Relaxed structures from a DFT study of F on O's site next to F on O's site in SiO2 (P3221)

They can include metastable forms, forms that only their symmetry keeps from distorting, and reference structures, such as a clean host or a free molecule. Many lattices were held, and may come from another functional. Learned potentials proposed many of the starting structures, and made any amorphous part.

A supercell with the defect (2 F, 94 O and 48 Si atoms), relaxed in r2SCAN:
144
Lattice="-12.2981 4.2602 0 -2.4596 -12.7805 0 7.3788 4.2602 10.8321" pbc="T T T"
Si -6.148 -10.473 0.03
Si -13.48 -6.288 0.007
Si -3.612 -6.256 0.025
Si -8.306 -6.248 0.024
Si -1.145 -2.027 0.005
O -12.003 -6.122 0.631
O -2.133 -6.024 0.622
O -9.494 -1.747 0.636
O -4.525 -1.714 0.614
O -11.975 2.474 0.622
O -7.103 2.479 0.607
O -4.69 -10.185 0.674
O -7.025 -5.769 0.896
O -9.478 -6.81 1.022
O -11.969 -2.489 1.146
O -9.533 1.638 1.071
O -2.213 -10.983 1.173
O -4.591 -6.735 1.221
O -2.116 -2.536 1.197
O -6.983 -2.374 1.159
O -4.655 1.709 1.186
Si -10.911 -6.575 1.735
Si -3.669 -10.716 1.812
Si -1.13 -6.518 1.789
Si -8.462 -2.252 1.772
Si -3.582 -2.258 1.812
Si -10.956 1.959 1.766
Si -6.121 1.998 1.797
Si -6.011 -6.467 1.942
O -8.871 -3.718 2.31
O -1.654 -7.9 2.439
O -4.146 -3.631 2.449
O -11.386 -7.926 2.487
O -6.603 -7.875 2.465
O -11.492 0.609 2.471
O -6.68 0.644 2.468
O -1.725 0.676 2.45
O -10.809 -5.406 2.85
O 1.458 -1.144 2.886
O -6.041 3.148 2.932
O -3.585 -9.597 2.98
O -1.088 -5.397 2.952
O -8.471 -1.195 2.998
O -3.541 -1.144 2.981
O -5.865 -5.467 3.195
Si -9.864 -4.258 3.463
Si -7.569 -8.502 3.602
Si -2.604 -8.484 3.611
Si -0.161 -4.257 3.616
Si -7.589 -0.002 3.633
Si -2.632 0.026 3.617
Si -9.945 4.253 3.592
Si -4.983 -4.219 3.703
O -10.739 -2.999 3.955
O -8.512 -7.353 4.235
O -1.095 -3.102 4.242
O 1.393 1.15 4.186
O -3.474 -7.295 4.274
O -5.946 -3.08 4.309
O -8.572 1.099 4.287
O -3.58 1.155 4.269
O -9.027 -4.828 4.723
O -1.686 -9.149 4.762
O 0.722 -4.915 4.807
O -6.626 -0.581 4.795
O -1.687 -0.598 4.77
O -9.129 3.606 4.83
O -4.198 3.653 4.781
O -3.985 -4.766 4.858
Si 1.319 -6.346 5.259
Si -8.535 -6.216 5.387
Si -1.201 -1.994 5.417
Si 1.28 2.231 5.386
Si -3.661 2.277 5.429
Si -3.561 -6.202 5.466
Si -6.094 -1.95 5.455
Si -8.635 2.208 5.467
O -7.065 -6.018 6.013
O -9.634 -1.816 6.099
O 0.244 -1.756 6.086
O -4.665 -1.666 6.141
O -7.167 2.448 6.089
O -2.21 2.538 6.087
O 2.723 2.454 6.066
O 0.258 -7.184 6.154
O -2.115 -6.024 6.173
O -2.228 -2.515 6.548
O 0.243 1.711 6.514
O -4.617 -6.723 6.573
O 2.658 -2.567 6.634
O -7.13 -2.475 6.575
O -4.67 1.76 6.579
O -7.072 6.12 6.575
Si -1.05 -6.877 7.021
Si -6.095 -6.535 7.195
Si -8.583 -2.269 7.241
Si -3.662 -2.289 7.247
Si -1.197 1.945 7.201
Si -6.126 1.978 7.231
Si 3.765 2.042 7.227
Si 1.218 -2.213 7.288
O -1.735 -8.179 7.661
O -4.259 -3.673 7.822
O -1.747 0.537 7.764
O -4.161 4.846 7.806
O 3.256 -7.922 7.904
O -6.624 0.594 7.887
O 3.344 0.64 7.903
O 0.569 -3.446 8.106
F -0.507 -6.034 8.242
O -6.086 -5.447 8.389
O 3.779 -5.4 8.398
O 1.372 -1.018 8.359
O -6.046 3.105 8.386
O 3.779 3.18 8.38
O -3.52 -1.255 8.482
O -1.102 2.975 8.455
Si -5.153 -4.293 9.02
Si -2.557 -0.079 9.022
Si 2.357 0.053 9.036
Si -5.069 4.233 8.999
Si -0.152 4.18 8.961
Si 2.292 -8.504 9.063
F -1.755 -4.189 9.06
Si -7.562 -0.017 9.051
Si -0.27 -3.747 9.472
O -1.023 5.414 9.533
O 1.404 -7.32 9.699
O -6.087 -3.155 9.678
O 3.803 -3.133 9.707
O -3.463 1.056 9.718
O 1.436 1.22 9.654
O -5.987 5.375 9.672
O -1.495 -0.678 10.081
O -4.094 3.591 10.118
O 0.847 3.711 10.144
O -4.219 -4.924 10.179
O -6.6 -0.635 10.194
O 3.235 -0.618 10.212
O 5.663 3.607 10.217
O 0.578 -4.839 10.32
Si -3.566 2.235 10.817
Si 1.388 2.343 10.81
Si -1.161 6.476 10.758
